Relaxed structures: Sc2Cd2CP2

In Sc2Cd2CP2, every Cd atom was replaced by Zn or Pb. Each began in the structure of Sc2Cd2CP2, and the atoms and the lattice relaxed within its symmetry.

Sc2Pb2CP2 (P-6m2), held on the lattice of Sc2Cd2CP2, relaxed in PBE (Quantum ESPRESSO):
{"group": "P-6m2", "cell": {"a": 3.872, "c": 10.517}, "sites": [["C", "1e", "2/3", "1/3", 0], ["P", "2h", "1/3", "2/3", 0.3866], ["Pb", "2i", "2/3", "1/3", 0.2172], ["Sc", "1c", "1/3", "2/3", 0], ["Sc", "1f", "2/3", "1/3", 0.5]]}
